Relaxed structures from a DFT study of gaseous Ta(O)H; name: hydridooxotantalum

They can include metastable forms and fragments. An ion may have rearranged or come apart. Learned potentials proposed many of the starting structures.

The neutral form of Ta(O)H (1 H, 1 O and 1 Ta atoms, triplet), relaxed in ωB97X-D3(BJ):
3
pbc="F F F"
Ta -0.054 -0.626 0.295
O 1.359 0.312 0.274
H -1.305 0.314 -0.569

The cation of Ta(O)H (1 H, 1 O and 1 Ta atoms, charge +1, doublet), relaxed in ωB97X-D3(BJ):
3
pbc="F F F"
Ta -0.108 -0.669 0.308
O 1.262 0.264 0.263
H -1.154 0.405 -0.571

The anion of Ta(O)H (1 H, 1 O and 1 Ta atoms, charge -1, doublet), relaxed in ωB97X-D3(BJ):
3
pbc="F F F"
Ta -0.042 -0.616 0.285
O 1.416 0.309 0.3
H -1.374 0.307 -0.586
